Relaxed structures from a DFT study of these cases:
- an O vacancy with added H near the interface of amorphous Al2O3 on amorphous InGa3Zn2O8
- an O vacancy near the interface of amorphous Al2O3 on amorphous InGa3Zn2O8

They can include metastable forms and reference structures, such as a clean host or a free molecule. Learned potentials proposed many of the starting structures, and made any amorphous part.

A periodic cell (Al52Ga30HIn10O157Zn20, net moment 1 μB), relaxed in HSE06:
270
Lattice="11 0 0 0 11 0 0 0 25.3497" pbc="T T T"
O 7.884 9.353 0.045
Ga 8.389 3.815 0.196
O 0.245 9.896 0.253
In 2.581 3.978 0.407
Zn 7.472 0.235 0.683
Zn 3.587 0.718 0.671
H 7.51 6.543 0.759
O 6.595 6.947 0.773
Ga 9.536 9.062 0.881
Ga 5.64 5.173 1.005
O 3.82 5.588 1.022
O 8.806 5.496 1.067
Ga 3.183 7.36 1.099
O 5.805 3.203 1.231
In 10.867 6.148 1.204
O 1.364 7.671 1.202
O 9.072 2.872 1.61
O 0.278 0.922 1.741
O 2.929 2.359 1.657
Zn 0.028 2.846 1.672
O 3.232 10.132 1.718
Zn 1.353 10.113 1.922
O 8.899 10.477 2.07
O 6.251 0.317 2.19
O 0.715 4.519 2.336
O 9.654 7.735 2.357
Ga 6.034 2.056 2.643
O 4.074 7.841 2.652
O 6.064 5.611 2.837
Zn 8.261 6.253 2.86
Ga 10.108 0.353 3.167
Ga 5.811 7.472 3.347
Zn 8.798 3.544 3.367
In 7.187 9.773 3.418
Ga 3.816 9.961 3.44
Ga 2.812 2.099 3.466
O 0.261 9.847 3.578
O 7.257 2.457 3.938
O 4.636 2.57 3.854
O 0.968 6.789 3.858
Ga 10.666 8.072 3.921
O 2.716 0.397 4.034
Zn 4.831 4.653 3.954
Ga 1.253 4.886 4.08
Zn 2.862 7.181 4.235
O 9.94 1.871 4.26
O 8.703 5.173 4.353
O 5.327 9.957 4.46
O 1.738 3.029 4.567
O 3.112 5.271 4.609
O 8.579 10.662 4.821
O 2.922 8.965 4.937
O 5.126 7.314 5.111
Zn 1.519 10.344 5.09
Ga 8.234 1.49 5.216
Ga 5.429 2.474 5.585
O 5.87 4.279 5.644
O 9.958 8.018 5.592
O 0.5 4.75 5.812
Zn 10.649 2.962 5.894
Ga 4.556 8.934 5.958
O 6.6 1.178 6.137
In 7.778 4.951 6.273
Zn 4.78 5.965 6.408
O 8.716 2.852 6.489
In 2.402 3.903 6.539
Zn 10.71 6.375 6.588
O 3.989 2.455 6.742
In 9.07 9.591 6.66
O 0.559 10.316 6.705
O 4.48 10.491 7.023
O 7.047 9.195 7.196
O 0.917 2.514 7.445
Ga 6.267 10.835 7.399
O 9.175 5.734 7.491
O 1.278 7.101 7.496
O 6.288 6.054 7.634
O 3.616 5.139 7.718
O 4.187 8.074 7.742
Zn 1.474 0.646 7.756
Ga 0.817 8.793 7.814
O 8.812 0.268 8.053
Ga 4.401 1.93 8.455
In 8.006 2.221 8.485
O 10.063 8.903 8.488
O 6.084 1.179 8.719
Zn 2.845 6.741 8.691
Ga 3.825 9.797 8.682
In 6.16 7.849 8.767
O 3.099 0.758 8.907
Ga 5.409 4.86 8.913
O 7.091 4.018 9.011
O 2.013 9.515 8.955
Ga 0.338 2.761 9.226
Zn 8.763 5.131 9.254
O 9.611 3.23 9.539
O 4.46 3.327 9.64
O 5.45 9.705 9.628
O 0.227 0.889 9.697
O 1.591 3.976 9.839
Ga 9.578 10.92 9.75
Ga 9.468 7.93 9.93
O 4.848 6.328 9.953
O 7.75 7.337 9.985
Zn 1.884 0.061 10.377
O 10.025 6.255 10.4
Zn 6.284 0.242 10.568
O 8.206 0.993 10.559
O 2.1 6.939 10.636
Ga 3.067 3.374 10.828
O 9.791 9.482 11.008
In 0.725 5.436 11.157
O 2.963 9.833 11.362
O 2.444 1.787 11.553
In 9.128 2.57 11.663
Zn 7.857 6.308 11.745
Ga 4.453 6.375 11.756
Ga 2.205 8.298 11.905
O 10.971 3.534 11.985
O 3.57 4.682 12.046
O 5.335 1.03 12.084
O 8.218 4.445 12.175
O 6.09 6.893 12.432
Zn 3.675 0.192 12.525
Ga 1.088 1.581 12.838
O 10.309 1.11 12.864
Ga 9.867 9.097 12.852
O 3.511 7.473 12.977
O 8.519 7.829 12.991
O 0.649 8.33 13.018
O 0.622 5.645 13.283
Ga 6.204 1.859 13.428
O 1.983 0.105 13.542
Ga 6.761 8.234 13.546
O 8.045 2.112 13.647
O 6.008 3.664 13.721
Al 0.054 4.056 13.684
Zn 4.138 4.151 13.771
O 6.595 10.026 13.801
Al 7.84 4.076 13.857
O 1.294 2.882 14.098
Al 0.729 7.05 14.279
O 9.74 10.02 14.445
Ga 9.472 0.943 14.599
O 9.571 4.037 14.629
O 7.53 5.588 14.832
Al 3.767 7.492 14.806
O 4.242 5.709 15.035
O 5.549 1.354 15.138
O 5.809 7.611 15.108
O 3.401 9.294 15.09
Al 2.043 10.478 15.154
O 2.125 6.777 15.264
O 10.373 7.273 15.347
Al 6.517 10.841 15.326
O 3.335 3.431 15.511
Al 5.91 5.792 15.645
Al 8.814 6.487 15.746
O 8.107 0.373 15.925
O 10.581 1.904 15.918
Al 1.495 2.519 15.86
Al 2.605 5.13 15.9
Al 9.999 8.988 15.937
O 0.727 9.649 16.047
O 2.334 0.96 16.056
O 8.32 8.208 16.108
Al 4.842 2.702 16.169
O 0.915 4.284 16.173
Al 9.9 3.57 16.413
O 5.869 4.13 16.509
O 5.793 9.808 16.533
Al 6.642 8.213 16.741
Al 4.126 9.358 16.716
O 8.181 2.881 16.966
O 9.072 5.187 16.962
O 4.141 7.657 17.028
O 6.76 6.376 17.199
Al 7.399 4.428 17.368
Al 8.084 1.22 17.48
O 2.747 5.322 17.642
O 2.985 10.193 17.645
O 4.408 1.945 17.664
O 1.654 2.523 17.822
Al 1.228 9.61 17.77
Al 2.785 1.019 17.914
O 10.301 9.101 18.118
O 10.411 3.456 18.233
Al 1.285 4.346 18.217
Al 2.992 6.99 18.174
O 6.65 0.639 18.34
O 1.52 7.955 18.253
O 9.475 0.809 18.492
O 6.954 8.548 18.468
O 1.009 0.185 18.598
Al 0.044 1.798 18.556
O 0.236 5.731 18.604
Al 7.367 6.849 18.936
Al 9.584 5.056 18.955
Al 10.87 7.433 18.965
O 7.603 4.786 19.095
O 9.108 6.863 19.108
Al 5.237 1.57 19.206
Al 9.575 10.239 19.341
Al 6.496 10.084 19.362
O 3.511 0.932 19.671
O 4.867 9.358 19.709
O 3.602 6.82 19.804
O 2.013 4.251 20.042
O 6.026 2.94 20.141
O 6.106 6.477 20.141
O 8.068 10.069 20.225
O 0.597 1.868 20.266
Al 1.12 0.123 20.472
Al 6.278 4.72 20.512
O 5.826 0.486 20.626
O 2.253 9.72 20.631
O 9.893 4.678 20.676
O 0.315 7.473 20.684
Al 5.031 7.848 20.693
Al 3.913 10.496 20.688
Al 3.06 5.492 20.804
O 10.569 10.307 20.758
Al 1.452 3.025 21.202
Al 6.663 1.843 21.47
O 4.501 4.678 21.483
Al 0.201 5.769 21.498
Al 1.842 8.118 21.551
O 6.333 8.61 21.735
O 1.929 6.225 21.927
Al 7.72 9.584 21.892
O 8.34 2.335 21.961
O 7.292 4.856 22.025
O 3.706 8.124 21.958
Al 8.984 4.188 22.131
O 2.814 2.421 22.229
O 1.129 0.367 22.274
O 0.566 3.947 22.375
O 4.029 10.918 22.504
Al 10.741 10.172 22.569
Al 4.234 3.374 22.655
O 9.233 9.067 22.667
O 5.719 2.442 22.846
O 10.001 5.983 22.774
O 7.209 0.095 22.872
Al 2.585 0.811 23.047
O 0.894 8.79 23.051
Al 6.706 5.736 23.443
Al 9.461 7.471 23.436
Al 8.53 1.354 23.454
Al 5.486 10.839 23.547
Al 4.259 7.997 23.582
O 10.038 0.48 23.83
O 5.289 6.635 23.818
O 7.797 7.074 23.807
O 9.348 3.747 23.911
Al 0.117 3.958 24.039
O 5.42 9.208 24.265
O 4.126 3.517 24.408
O 2.141 0.56 24.698
O 2.923 8.065 24.722
Al 5.794 2.634 24.762
O 6.704 4.493 24.773
Al 6.747 8.141 24.766
Al 1.082 8.413 24.823
O 5.181 0.913 24.914
O 7.61 1.91 24.881
O 0.983 5.138 25.012
O 10.317 7.689 24.983
O 0.536 2.581 25.06
Al 0.401 0.759 25.167

A periodic cell (Al52Ga30In10O158Zn20), relaxed in r2SCAN:
270
Lattice="11 0 0 0 11 0 0 0 25.3497" pbc="T T T"
O 0.213 9.954 0.16
Ga 8.415 3.812 0.29
Zn 7.354 0.255 0.526
In 2.484 3.95 0.485
Zn 3.71 0.665 0.585
Ga 9.436 9.084 0.785
O 3.484 9.525 0.779
Ga 5.419 4.86 1.017
O 3.746 5.633 0.99
O 8.95 5.428 1.1
Ga 3.191 7.514 1.117
O 5.74 3.01 1.174
In 10.931 6.193 1.207
O 1.355 7.847 1.276
O 3.02 2.248 1.639
O 9.059 2.794 1.68
O 0.307 0.929 1.789
Zn 10.989 2.852 1.804
Zn 1.12 9.812 1.933
O 3.001 10.256 1.987
O 8.869 10.518 1.988
O 6.131 0.269 2.081
O 0.901 4.507 2.244
O 9.756 7.803 2.236
Ga 5.961 1.976 2.661
O 5.872 5.46 2.732
Zn 8.227 6.375 2.69
O 3.974 7.885 2.77
O 7.072 7.931 2.806
Ga 10.085 0.356 3.163
In 7.206 9.924 3.341
Ga 2.793 1.938 3.434
Zn 8.694 3.595 3.361
Ga 5.534 7.212 3.44
Ga 3.786 9.675 3.613
O 0.214 9.84 3.665
O 7.226 2.381 3.913
O 4.596 2.513 3.871
O 0.892 6.752 3.933
Ga 10.584 8.045 3.895
Zn 4.689 4.569 4.003
Ga 1.276 4.839 4.041
O 2.853 0.287 4.176
O 9.916 1.88 4.267
O 8.6 5.245 4.253
O 5.431 9.723 4.426
O 1.736 2.967 4.483
O 3.042 5.275 4.802
O 8.605 10.653 4.792
Zn 1.545 10.317 5.125
Ga 8.219 1.472 5.224
O 2.986 8.875 5.188
Zn 2.316 7.097 5.279
O 5.318 7.163 5.265
O 9.832 7.929 5.54
Ga 5.401 2.386 5.601
O 5.83 4.205 5.633
O 0.437 4.685 5.755
Zn 10.605 2.916 5.865
O 6.595 1.099 6.145
Ga 4.799 8.829 6.056
In 7.744 4.992 6.187
O 8.666 2.847 6.499
In 2.362 3.847 6.53
Zn 4.766 5.809 6.481
Zn 10.618 6.318 6.489
In 9.007 9.507 6.631
O 3.939 2.389 6.737
O 0.489 10.291 6.685
O 4.541 10.438 7.041
O 1.388 7.108 7.114
O 6.939 9.077 7.11
O 0.876 2.455 7.404
O 9.151 5.687 7.49
Ga 6.328 10.791 7.504
Zn 1.48 0.61 7.673
O 6.294 5.908 7.713
Ga 0.823 8.737 7.716
O 3.527 5.097 7.764
O 4.218 7.996 7.812
O 8.634 0.133 8.093
Ga 4.351 1.874 8.448
O 10.08 8.701 8.369
In 7.963 2.231 8.485
O 6.055 1.197 8.746
Zn 2.872 6.708 8.711
Ga 3.825 9.752 8.671
In 6.16 7.776 8.803
O 3.047 0.681 8.881
O 2.006 9.379 8.918
Ga 5.461 4.779 9.036
Ga 0.33 2.701 9.192
O 7.118 3.972 9.312
Zn 8.757 5.091 9.257
O 9.615 3.188 9.528
O 4.441 3.269 9.647
O 5.485 9.704 9.608
O 0.17 0.832 9.673
O 1.57 3.938 9.799
Ga 9.496 10.92 9.785
Ga 9.496 7.885 9.893
O 4.847 6.279 9.994
O 7.759 7.357 10.022
Zn 1.791 10.953 10.311
O 10.005 6.201 10.407
Zn 6.253 0.234 10.585
O 8.151 0.986 10.593
O 2.035 6.928 10.556
Ga 3.037 3.348 10.808
O 9.824 9.451 10.96
In 0.722 5.384 11.146
O 2.959 9.813 11.3
O 2.409 1.752 11.499
In 9.088 2.588 11.638
Zn 7.891 6.298 11.731
Ga 4.478 6.338 11.788
Ga 2.185 8.276 11.836
O 10.976 3.488 12
O 3.516 4.668 12.04
O 5.287 1.044 12.075
O 8.251 4.466 12.209
Zn 3.606 0.227 12.45
O 6.113 6.866 12.45
O 10.253 1.076 12.827
Ga 1.025 1.587 12.757
Ga 9.874 9.104 12.819
O 3.489 7.46 12.934
O 8.542 7.817 12.999
O 0.653 8.324 12.995
O 0.629 5.625 13.287
Ga 6.181 1.869 13.404
O 1.918 0.093 13.472
Ga 6.78 8.24 13.527
O 8.022 2.122 13.67
O 5.993 3.681 13.701
Al 0.054 4.041 13.702
Zn 4.112 4.104 13.741
O 6.624 10.037 13.774
Al 7.829 4.078 13.868
O 1.278 2.83 14.08
Al 0.726 7.05 14.259
O 9.736 10.014 14.429
Ga 9.457 0.934 14.576
O 9.561 4.037 14.643
Al 3.76 7.494 14.75
O 7.521 5.593 14.842
O 4.23 5.703 14.989
O 3.377 9.296 15.047
O 5.55 1.366 15.134
O 5.79 7.623 15.084
Al 2.017 10.48 15.077
O 2.123 6.79 15.26
Al 6.526 10.859 15.298
O 10.384 7.274 15.352
O 3.331 3.408 15.485
Al 5.891 5.803 15.627
Al 8.82 6.492 15.726
Al 1.494 2.487 15.833
Al 2.591 5.107 15.832
O 8.112 0.373 15.929
O 10.567 1.889 15.933
Al 9.994 8.996 15.921
O 2.354 0.928 16.032
O 0.73 9.66 16.023
O 0.901 4.272 16.118
O 8.313 8.209 16.097
Al 4.846 2.707 16.163
Al 9.881 3.566 16.406
O 5.853 4.148 16.504
O 5.785 9.829 16.495
Al 6.627 8.232 16.716
Al 4.118 9.381 16.655
O 8.162 2.901 17.009
O 9.05 5.201 16.973
O 4.142 7.683 17.016
O 6.713 6.404 17.209
Al 7.362 4.455 17.394
Al 8.088 1.225 17.48
O 2.744 5.287 17.575
O 4.433 1.97 17.68
Al 1.254 9.64 17.736
O 3.038 10.195 17.68
O 1.663 2.519 17.782
Al 2.82 1.03 17.899
Al 2.931 6.965 18.044
O 10.309 9.137 18.11
O 10.43 3.48 18.212
Al 1.272 4.34 18.173
O 1.519 7.981 18.208
O 6.661 0.644 18.348
O 6.929 8.595 18.442
O 9.469 0.814 18.514
Al 0.044 1.804 18.53
O 0.262 5.778 18.532
O 1.029 0.196 18.576
Al 9.602 5.119 18.886
Al 7.361 6.903 18.934
Al 10.87 7.476 18.918
O 9.111 6.919 19.048
O 7.553 4.889 19.119
Al 5.275 1.626 19.248
Al 6.535 10.124 19.379
Al 9.591 10.241 19.36
O 3.528 0.948 19.675
O 3.545 6.74 19.683
O 4.991 9.332 19.92
O 1.988 4.227 20.004
O 0.602 1.884 20.23
O 6.063 2.991 20.173
O 6.153 6.629 20.267
O 8.083 9.966 20.258
Al 1.154 0.144 20.439
Al 4.776 7.709 20.519
O 5.879 0.527 20.643
Al 6.304 4.775 20.582
O 9.934 4.798 20.597
O 2.289 9.702 20.591
O 0.293 7.541 20.652
Al 3.927 10.535 20.693
Al 3.015 5.448 20.759
O 10.579 10.375 20.786
Al 1.426 3.026 21.209
Al 0.187 5.839 21.441
Al 6.806 1.876 21.534
O 4.501 4.766 21.479
Al 1.814 8.159 21.544
O 8.475 2.621 21.84
O 1.906 6.244 21.855
O 3.755 8.02 21.947
Al 7.98 9.976 22.017
Al 9.056 4.334 22.084
O 7.33 4.98 22.073
O 1.226 0.44 22.214
O 2.849 2.514 22.226
O 0.503 3.942 22.365
O 4.003 10.929 22.46
O 6.518 9.263 22.616
Al 10.84 10.305 22.626
O 7.574 0.552 22.681
Al 4.269 3.462 22.685
O 9.975 6.008 22.729
O 5.794 2.604 22.83
O 9.357 9.168 22.755
Al 2.637 0.903 23.046
O 0.971 8.883 23.022
Al 8.766 1.755 23.437
Al 9.499 7.514 23.435
Al 5.41 10.546 23.462
Al 6.826 5.727 23.58
Al 4.109 7.813 23.641
O 10.181 0.685 23.813
O 9.364 3.688 23.927
O 5.459 6.739 23.851
O 7.877 7.088 23.907
Al 0.136 3.982 24.063
Al 6.679 8.362 24.216
O 5.045 9.104 24.446
O 4.154 3.526 24.455
O 2.694 7.604 24.577
O 2.191 0.655 24.687
Al 5.84 2.536 24.694
O 5.318 0.784 24.752
Al 1.08 8.421 24.792
O 7.655 2.02 24.871
O 6.722 4.577 24.934
O 10.364 7.707 24.947
O 0.97 5.218 24.961
Al 0.469 0.821 25.239
O 0.602 2.664 25.155
O 7.762 9.382 25.266
